Relaxed crystal structures

KYTe2 (R-3m), relaxed in HSEsol:
{"group": "R-3m", "cell": {"a": 4.432, "c": 24.308}, "sites": [["K", "3a", 0, 0, 0], ["Y", "3b", 0, 0, 0.5], ["Te", "6c", 0, 0, 0.2366]]}

KAu3Te2 (P-3m1), relaxed in HSEsol:
{"group": "P-3m1", "cell": {"a": 6.054, "c": 6.074}, "sites": [["K", "1a", 0, 0, 0], ["Au", "3f", 0.5, 0, 0.5], ["Te", "2d", "1/3", "2/3", 0.1803]]}

KInTe2 (I-4m2), relaxed in HSEsol:
{"group": "I-4m2", "cell": {"a": 4.336, "c": 15.062}, "sites": [["K", "2a", 0, 0, 0], ["In", "2c", 0, 0.5, 0.25], ["Te", "4e", 0, 0, 0.3659]]}

K2Cd3Te4 (C222), relaxed in HSEsol:
{"group": "C222", "cell": {"a": 6.4, "b": 15.016, "c": 6.405}, "sites": [["K", "4k", 0.25, 0.25, 0.7624], ["Cd", "2a", 0, 0, 0], ["Cd", "2b", 0, 0.5, 0], ["Cd", "2d", 0, 0, 0.5], ["Te", "8l", 0.2497, 0.115, 0.2506]]}

K2Hg3Te4 (C222), relaxed in HSEsol:
{"group": "C222", "cell": {"a": 6.42, "b": 14.897, "c": 6.43}, "sites": [["K", "4k", 0.25, 0.25, 0.7636], ["Hg", "2a", 0, 0, 0], ["Hg", "2b", 0, 0.5, 0], ["Hg", "2d", 0, 0, 0.5], ["Te", "8l", 0.2514, 0.1167, 0.2526]]}

K2Zn3Te4 (C222), relaxed in HSEsol:
{"group": "C222", "cell": {"a": 6.104, "b": 14.666, "c": 6.108}, "sites": [["K", "4k", 0.25, 0.25, 0.759], ["Zn", "2a", 0, 0, 0], ["Zn", "2b", 0, 0.5, 0], ["Zn", "2d", 0, 0, 0.5], ["Te", "8l", 0.2492, 0.1069, 0.25]]}

KYCd2Te4 (C2/m), relaxed in HSEsol:
{"group": "C2/m", "cell": {"a": 16.248, "b": 4.44, "c": 9.674, "beta": 125.97}, "sites": [["K", "2c", 0, 0, 0.5], ["Y", "2a", 0, 0, 0], ["Cd", "4i", 0.3272, 0, 0.0176], ["Te", "4i", 0.5362, 0, 0.2495], ["Te", "4i", 0.2398, 0, 0.2069]]}

KTlTe2 (I4/mcm), relaxed in HSEsol:
{"group": "I4/mcm", "cell": {"a": 8.58, "c": 7.38}, "sites": [["K", "4a", 0, 0, 0.25], ["Tl", "4b", 0, 0.5, 0.25], ["Te", "8h", 0.1799, 0.6799, 0]]}

KAgTe2 (P4/mbm), relaxed in HSEsol:
{"group": "P4/mbm", "cell": {"a": 8.086, "c": 4.04}, "sites": [["K", "2a", 0, 0, 0], ["Ag", "2d", 0, 0.5, 0], ["Te", "4h", 0.1513, 0.6513, 0.5]]}

KAuTe2 (Pmmm), relaxed in HSEsol:
{"group": "Pmmm", "cell": {"a": 6.934, "b": 5.14, "c": 4.046}, "sites": [["K", "1f", 0.5, 0.5, 0], ["Au", "1a", 0, 0, 0], ["Te", "2j", 0.2474, 0, 0.5]]}

KAuTe2 (C2/m), relaxed in HSEsol:
{"group": "C2/m", "cell": {"a": 7.963, "b": 6.455, "c": 6.179, "beta": 116.95}, "sites": [["K", "2d", 0, 0.5, 0.5], ["Au", "2a", 0, 0, 0], ["Te", "4i", 0.1599, 0, 0.7206]]}
